Trigonal Zr4VO3N2 from first principles

Zr4VO3N2 was derived from Ti4NbC3N2 (R-3m; itself a constructed crystal) by replacing Ti by Zr, then replacing Nb by V, then replacing C by O.

Method
Structure relaxed by PBEsol in the program VASP.

Computing times, on virtual CPUs of a shared Intel Xeon server
Method | k-points | One run
PBEsol (VASP) | 11×11×11 | not given
r2SCAN (VASP) | 11×11×11 | not given
MS-B86bl (VASP) | 11×11×11 | not given
PBEsol+DMFT (w2dynamics) | 12×12×12 | 7.7 min on 8 CPUs
One run is the wall time to compute the 10-atom cell from scratch, at fixed geometry with those k-points, plus any analysis of its bands, orbitals and charges, which differs between methods. DMFT's k-points and times are for primitive cells, which can have fewer atoms, and one run covers its bands and all the iterations of its loop.

The density of states is a broadened average over interpolated bands, and can be 20% or more from the value at the Fermi level itself. The spins were started parallel, and another order may lie lower.

Properties
Property | PBEsol
Formation energy (eV/atom) | −2.176
Spin moment per atom (μB) | 0.20
Volume per atom (Å³) | 11.25
Density of states at E_F (states/eV per atom) | 0.34

It has no band gap in PBEsol, and the states at the Fermi level are mainly Zr d and V d. Dynamical mean-field theory (PBEsol+DMFT in w2dynamics; U = 5.8 eV and J = 0.64 eV on V d; a static U of 6 eV on N p and 8 eV on O p) describes the paramagnet at 600 K. Such results depend on U and J, and some true Mott insulators stay metals. The paramagnet is a metal whose carriers scatter off the localised d electrons of V, so no mass enhancement is given. It has unscreened d moments of up to 2.4 μB.

Structure
The crystal is trigonal, R-3m (No. 166, hexagonal axes), with a = 3.208 Å, c = 37.890 Å. Its sites are O 3b (0, 0, 1/2), 6c (0, 0, 0.3068); N 6c (0, 0, 0.0966); Zr 6c (0, 0, 0.2037), 6c (0, 0, 0.3972); V 3a (0, 0, 0).